Relaxed structures from a DFT study of interstitial H near the interface of SiO2 on Si(001) (model 2)

They can include metastable forms and reference structures, such as a clean host or a free molecule. Learned potentials proposed many of the starting structures, and made any amorphous part.

A periodic cell (H13O168Si334, charge +1), relaxed in HSE06:
515
Lattice="12.1738 12.1738 0 -12.1738 12.1738 0 0.0833 -0.0539 29.9199" pbc="T T T"
H -0.018 8.27 0.054
Si -4.993 9.593 0.093
H -0.08 20.337 0.07
H -3.798 10.763 0.169
Si -3.126 19.134 0.247
Si 7.045 10.774 0.54
O 7.835 7.967 0.649
Si 4.118 5.088 0.705
Si 4.13 17.491 0.698
Si -11.251 12.616 0.835
Si 1.036 12.611 0.833
Si -2.228 3.209 1.029
Si -1.032 7.809 1.022
O -3.619 17.797 1.009
O -3.824 6.16 1.119
O 2.103 11.42 1.149
H -8.496 13.098 1.138
H 3.537 13.447 1.15
Si -2.102 15.224 1.092
Si -1.043 19.974 1.122
Si -0.022 4.147 1.226
O 3.896 6.615 1.193
O -10.163 11.468 1.244
Si 4.934 13.953 1.242
Si 0.026 16.309 1.232
O 3.976 19.039 1.15
Si 10.873 11.75 1.278
Si -7.103 13.568 1.33
Si -1.142 11.699 1.372
Si 7.301 8.864 1.936
O 2.992 9.049 1.864
O 2.961 21.329 1.932
Si -3.549 4.878 2.142
Si 6.146 12.234 2.225
Si 1.09 2.372 2.297
Si 1.145 14.546 2.307
Si -3.455 16.769 2.265
Si -0.162 6.13 2.441
Si 3.539 7.606 2.441
Si -5.283 9.592 2.432
Si 2.531 10.516 2.445
Si -7.392 15.689 2.364
Si 4.74 15.966 2.368
Si -1.236 9.654 2.471
Si -9.718 10.592 2.544
Si -2.295 13.36 2.479
Si 9.852 13.485 2.453
Si -0.151 18.276 2.489
Si 3.509 19.883 2.47
Si -1.221 21.903 2.476
Si -6.035 11.906 2.671
Si 5.58 8.012 3.512
Si -5.457 16.41 3.547
Si 6.718 16.539 3.524
Si 9.002 9.218 3.625
Si 4.349 11.488 3.616
Si 7.912 12.886 3.64
Si 2.928 2.995 3.684
Si 1.753 6.706 3.711
Si -6.738 8.143 3.706
Si -3.206 9.326 3.681
Si 2.966 15.208 3.687
Si 1.764 18.876 3.726
Si -1.952 5.529 3.785
Si 0.619 10.216 3.814
Si -4.213 12.845 3.788
Si -1.918 17.641 3.846
Si -0.575 1.859 3.866
Si -7.991 11.528 3.882
Si -0.538 13.997 3.865
Si 0.574 22.419 3.877
Si 6.106 6.119 4.882
Si -6.069 6.193 4.93
Si 2.369 4.856 5.028
Si -2.597 7.409 5.032
Si 4.931 9.719 5.026
Si 8.467 11.031 5.018
Si 3.674 13.349 4.965
Si 7.289 14.719 4.973
Si -2.565 19.545 5.049
Si -1.24 3.716 5.133
Si 0.044 12.115 5.12
Si 12.167 12.153 5.141
Si -8.603 13.413 5.109
Si -4.876 14.685 5.058
Si 2.378 17.035 5.06
Si 1.195 8.447 5.182
Si -3.637 11.053 5.176
Si -1.211 15.836 5.168
Si 1.176 20.62 5.202
Si -7.373 9.767 5.253
Si 4.265 5.495 6.298
Si 5.476 14.041 6.337
Si 4.263 17.69 6.328
Si -4.341 6.744 6.431
Si -0.714 7.924 6.427
Si 3.087 9.112 6.404
Si 6.687 10.385 6.408
Si 10.298 11.565 6.416
Si 1.889 12.755 6.407
Si -6.715 14.033 6.397
Si 9.091 15.248 6.416
Si -4.347 18.884 6.398
Si 0.587 4.302 6.468
Si -5.491 10.4 6.487
Si -1.787 11.577 6.493
Si -10.378 12.777 6.495
Si -3.061 15.233 6.464
Si 0.606 16.457 6.493
Si -0.715 20.07 6.453
Si 2.984 21.276 6.546
Si 3.66 7.285 7.739
Si 6.08 12.218 7.729
Si -7.317 15.869 7.735
Si 4.863 15.858 7.716
Si 1.187 2.451 7.805
Si -3.69 4.901 7.768
Si -0.058 6.118 7.803
Si 7.257 8.544 7.759
Si -4.913 8.555 7.811
Si -1.231 9.738 7.823
Si 2.471 10.939 7.771
Si -9.768 10.964 7.849
Si -6.102 12.227 7.794
Si -2.431 13.405 7.808
Si 9.709 13.403 7.759
Si 1.241 14.584 7.771
Si -3.686 17.075 7.781
Si -0.055 18.271 7.828
Si 3.638 19.442 7.806
Si -1.268 21.923 7.789
Si -0.637 1.808 9.14
Si 3.038 3.063 9.122
Si 1.811 6.734 9.111
Si 5.445 7.933 9.124
Si -3.075 9.14 9.15
Si 9.081 9.13 9.124
Si 0.628 10.343 9.133
Si -7.916 11.597 9.149
Si 4.28 11.595 9.111
Si -4.259 12.786 9.139
Si 7.899 12.782 9.107
Si -0.584 13.978 9.144
Si 3.054 15.226 9.117
Si -5.503 16.447 9.133
Si 6.67 16.444 9.123
Si -1.87 5.484 9.153
Si -6.734 7.932 9.159
Si -1.87 17.651 9.171
Si 1.795 18.882 9.157
Si 0.561 22.526 9.161
Si -1.261 3.627 10.474
Si 2.42 4.898 10.454
Si -6.089 6.111 10.484
Si 6.085 6.122 10.474
Si -2.456 7.332 10.498
Si 1.225 8.544 10.514
Si -7.325 9.777 10.504
Si 4.857 9.775 10.477
Si -3.658 10.966 10.505
Si 8.506 10.963 10.48
Si 0.015 12.146 10.518
Si 12.154 12.163 10.53
Si -8.531 13.406 10.505
Si 3.655 13.391 10.489
Si -4.899 14.59 10.477
Si 7.269 14.583 10.462
Si -1.238 15.792 10.479
Si 2.421 17.046 10.474
Si -2.462 19.509 10.494
Si 1.2 20.719 10.522
Si 0.583 4.267 11.782
Si 4.26 5.498 11.808
Si -5.492 10.384 11.844
Si 6.68 10.381 11.829
Si -3.066 15.146 11.817
Si 9.093 15.15 11.814
Si 0.588 16.429 11.805
Si 4.26 17.662 11.817
Si -4.277 18.915 11.849
Si -4.274 6.741 11.852
Si -0.634 7.95 11.853
Si -9.149 9.197 11.87
Si 3.043 9.199 11.863
Si -1.816 11.514 11.876
Si 10.332 11.515 11.875
Si 1.854 12.748 11.875
Si -10.338 12.754 11.875
Si -6.703 13.981 11.869
Si 5.471 13.977 11.862
Si -0.648 20.12 11.861
Si 1.231 2.457 13.127
Si -3.687 4.836 13.087
Si -0.061 6.081 13.126
Si 3.684 7.348 13.131
Si 1.239 14.617 13.139
Si -3.681 17.008 13.085
Si -0.063 18.253 13.132
Si 3.678 19.518 13.133
Si -4.831 8.614 13.211
Si 7.341 8.614 13.203
Si -2.473 13.318 13.207
Si 9.686 13.321 13.204
Si -7.279 15.848 13.166
Si 4.893 15.839 13.17
Si -1.196 9.731 13.32
Si -9.756 10.956 13.342
Si 2.425 10.951 13.344
Si -6.15 12.139 13.262
Si 6.019 12.134 13.252
Si -1.205 21.907 13.316
Si -0.591 1.798 14.427
Si 1.796 6.749 14.362
Si -0.584 13.968 14.441
Si 1.795 18.918 14.366
Si 3.071 3.046 14.474
Si -1.911 5.426 14.453
Si -6.663 7.964 14.495
Si 5.515 7.963 14.494
Si 3.075 15.214 14.488
Si -5.436 16.441 14.519
Si 6.734 16.444 14.519
Si -1.911 17.598 14.458
Si -4.308 12.695 14.592
Si 7.854 12.693 14.586
Si -3.043 9.171 14.69
Si 9.126 9.168 14.682
Si -7.915 11.502 14.739
Si 4.262 11.502 14.742
Si 0.598 10.35 14.761
Si 0.592 22.525 14.754
Si 2.542 4.989 15.661
Si 2.538 17.16 15.67
Si -1.211 3.596 15.756
Si -5.821 6.209 15.793
Si -2.778 7.117 15.849
Si -4.778 14.616 15.845
Si 7.392 14.617 15.835
Si -1.206 15.771 15.764
Si -5.819 18.381 15.792
Si -2.779 19.291 15.847
Si -8.517 13.465 15.93
Si 3.662 13.461 15.946
Si -0.029 0.151 15.988
Si 1.158 8.35 15.962
Si -0.027 12.323 16.004
Si 1.156 20.526 15.954
Si -7.316 9.568 16.1
Si 4.861 9.567 16.098
Si -3.685 10.985 16.144
Si 8.481 10.978 16.128
O -4.31 6.662 16.41
O -4.309 18.835 16.412
Si 0.609 4.483 16.91
Si 0.606 16.665 16.928
Si 4.227 6.028 16.994
Si 4.226 18.206 16.995
Si -0.692 7.282 17.105
Si -0.693 19.466 17.098
Si -2.067 12.44 17.239
Si 10.098 12.434 17.209
Si -6.625 14.16 17.174
Si 5.561 14.16 17.178
Si -2.82 14.768 17.169
Si 9.349 14.757 17.156
Si 3.218 8.21 17.26
Si -10.387 13.099 17.31
Si 1.788 13.104 17.325
Si 3.209 20.387 17.26
Si 6.757 9.943 17.517
Si -5.421 9.954 17.522
O -0.063 5.843 17.554
O -0.066 18.031 17.563
O -6.875 15.506 18.047
O 5.312 15.505 18.056
H -10.019 11.97 18.198
H 2.15 11.977 18.217
O -6.192 13.012 18.227
O 6.027 13.015 18.221
Si 1.456 3.008 18.473
O -0.836 8.05 18.519
Si 1.463 15.193 18.492
O -0.839 20.261 18.496
O -3.039 3.327 18.623
O -3.024 15.539 18.626
Si 4.261 4.404 18.671
Si 4.275 16.582 18.67
O 3.023 8.478 18.871
O 2.995 20.657 18.869
O 2.879 3.62 19.004
Si -6.168 11.598 18.989
Si 6.039 11.599 18.98
O 2.894 15.798 19.002
O -2.22 10.144 19.166
O 9.903 10.152 19.16
Si -4.88 8.4 19.341
Si 7.293 8.381 19.336
O -3.33 7.852 19.429
Si -1.667 11.643 19.399
Si 10.487 11.643 19.366
O -3.33 20.011 19.409
O -5.908 7.135 19.488
O 6.279 7.106 19.5
Si -1.924 20.807 19.533
Si -1.909 8.622 19.552
O -7.657 11.329 19.578
O 4.548 11.342 19.567
O 0.462 2.924 19.748
O 0.5 15.122 19.792
O -0.118 23.846 19.813
O -0.102 11.681 19.869
O 4.874 4.93 20.07
O 4.884 17.118 20.066
O -5.132 11.7 20.234
O 7.075 11.69 20.225
Si -3.246 15.362 20.222
Si 8.907 15.366 20.221
Si 2.968 8.3 20.478
H -5.102 9.225 20.549
H 7.073 9.21 20.542
O -4.269 14.142 20.468
O 7.902 14.142 20.517
Si 2.934 20.467 20.474
Si 5.403 6.34 20.645
O -2.539 12.213 20.639
O 9.655 12.245 20.619
Si 5.394 18.538 20.634
O 2.37 12.202 20.749
O -9.858 12.184 20.75
O -1.853 2.909 20.946
O -3.949 4.486 20.918
O 1.474 7.873 20.922
Si -8.545 11.241 20.917
Si 3.68 11.249 20.918
O -1.839 15.007 20.925
O 1.446 20.017 20.915
O 4.106 7.257 20.996
O -1.17 8.617 20.979
Si -4.063 12.631 20.994
Si 8.128 12.622 21.005
O -3.883 16.649 20.977
O 4.087 19.437 20.984
O -1.184 20.809 20.957
Si -11.431 12.092 21.129
Si -0.27 2.747 21.164
O -8.973 9.715 21.172
O 3.252 9.722 21.166
Si 0.803 12.105 21.154
Si -0.258 14.913 21.189
O 0.165 1.299 21.724
Si 0.068 7.885 21.717
Si 0.033 20.049 21.701
O -0.402 6.353 21.847
O 0.221 13.48 21.759
O -0.478 18.525 21.813
O -5.845 5.99 21.913
O -5.841 18.118 21.924
O -7.649 11.689 22.171
O 4.598 11.673 22.167
O 0.178 3.826 22.26
O 0.766 10.982 22.289
O 0.099 16.004 22.305
Si -4.797 16.925 22.297
Si 7.358 16.952 22.264
O 0.637 23.144 22.259
H -4.252 12.514 22.441
H 7.949 12.468 22.45
O -5.534 15.54 22.733
O 6.595 15.6 22.752
Si -0.093 5.241 22.958
Si -0.17 17.442 22.955
O 0.157 20.784 23.148
O 0.194 8.629 23.161
O -3.843 5.192 23.497
Si 0.152 10.203 23.538
Si 0.071 22.357 23.527
O -3.898 17.349 23.586
O 1.233 5.706 23.734
O -1.351 10.771 23.739
Si -7.527 12.102 23.713
Si 4.671 12.116 23.707
O -7.108 13.651 23.725
O 5.026 13.68 23.689
O 1.163 17.935 23.697
O 10.729 10.686 23.785
O -1.284 5.227 24.032
Si -5.978 14.731 24.062
Si 6.123 14.783 24.066
O -1.342 17.465 24.052
O 3.229 11.844 24.384
O -8.952 11.889 24.443
Si -2.702 4.699 24.536
O -6.405 11.226 24.467
O 5.78 11.31 24.546
O -2.591 3.084 24.613
O -3.866 10.6 24.64
Si -2.73 16.939 24.634
O -5.66 8.726 24.839
O 8.246 10.528 24.785
O -4.756 13.941 24.787
O 7.341 14.012 24.817
O -2.578 15.326 24.76
O 1 22.666 24.821
O 1.044 10.47 24.874
O 5.715 18.407 24.924
O 3.345 5.094 25.003
O 5.694 6.239 25.049
O 6.347 8.797 25.013
Si 9.75 11.035 25.018
Si -2.363 11.072 24.952
O 3.264 17.448 24.985
O -6.59 15.798 25.091
O 5.43 15.83 25.071
Si 1.767 5.301 25.184
Si -5.341 10.269 25.178
O 9.651 12.648 25.196
O -2.438 12.672 25.239
Si 1.677 17.591 25.169
Si 6.757 10.323 25.344
Si -3.278 14.044 25.436
Si 8.858 14.043 25.388
Si 4.834 4.961 25.536
Si -9.758 10.943 25.463
Si 2.476 10.95 25.479
Si 4.758 17.222 25.471
O 1.087 3.888 25.616
O 1.027 16.17 25.633
Si -6.007 7.497 25.815
O -8.858 9.642 25.808
Si 6.085 7.52 25.945
O 3.364 9.669 25.911
O -2.986 5.292 26.013
O -1.793 10.127 26.14
O -2.978 17.593 26.099
O 1.447 6.514 26.212
O 1.269 18.804 26.162
O -1.817 22.343 26.237
O 2.984 14.666 26.534
O -4.721 7.13 26.731
O -9.228 14.533 26.748
O 0.495 1.506 26.84
Si 1.412 2.859 26.826
O -7.236 7.872 26.797
O -5.411 10.422 26.807
O 2.275 11.791 26.845
O 0.54 13.751 26.832
Si 1.458 15.111 26.78
O -4.779 19.364 26.824
O -9.999 11.681 26.878
O 4.866 7.816 26.961
O 6.673 10.551 26.965
O -3.387 14.347 27.024
O 8.831 14.395 26.963
O 4.729 17.314 27.086
O 4.786 4.923 27.153
Si -3.86 5.854 27.237
Si -8.396 8.914 27.176
H 3.7 14.798 27.163
O -0.024 8.442 27.345
Si 3.786 8.95 27.306
H -8.537 14.847 27.333
Si -3.873 18.133 27.334
Si -0.855 9.828 27.402
O -0.108 20.694 27.518
Si 1.2 7.361 27.561
Si 1.021 12.414 27.633
Si 1.113 19.598 27.561
Si -1.017 22.051 27.593
O -0.034 11.189 27.713
Si -11.216 12.361 27.689
O -4.819 16.9 27.829
O 7.277 16.885 27.751
O 2.5 20.393 27.871
O -0.137 23.374 27.889
O 2.487 8.257 27.962
O 5.34 15.083 28.124
O 1.091 3.683 28.163
O -7.68 9.967 28.197
Si -6.201 10.63 28.208
O -6.595 14.905 28.249
O 1.251 15.868 28.178
Si -6.335 16.52 28.223
Si 5.732 16.663 28.15
O 4.473 10.001 28.335
O 5.474 12.452 28.282
Si 5.856 10.863 28.356
O -6.356 12.225 28.402
O -2.651 12.337 28.446
O -2.887 6.258 28.48
O 9.3 12.357 28.498
Si -3.17 13.885 28.535
Si 8.878 13.919 28.489
O -2.995 18.701 28.576
O 0.957 6.269 28.743
O -1.884 9.773 28.679
O 0.904 18.459 28.705
O -2.147 21.987 28.778
Si 5.843 13.835 29.044
O -10.839 12.875 29.183
O 1.315 12.87 29.162
Si -6.117 13.64 29.165
O 7.439 14.008 29.212
Si 1.307 4.769 29.315
Si 1.32 16.996 29.31
O -2.342 2.714 29.364
Si -2.265 11.143 29.447
O -4.528 13.838 29.394
O -2.207 14.858 29.383
O -4.094 8.233 29.55
Si 9.408 11.127 29.584
O -6.676 17.183 29.645
O 5.469 17.343 29.585
O 2.873 4.645 29.776
O 2.862 17.026 29.834
Si -3.02 7.041 29.91
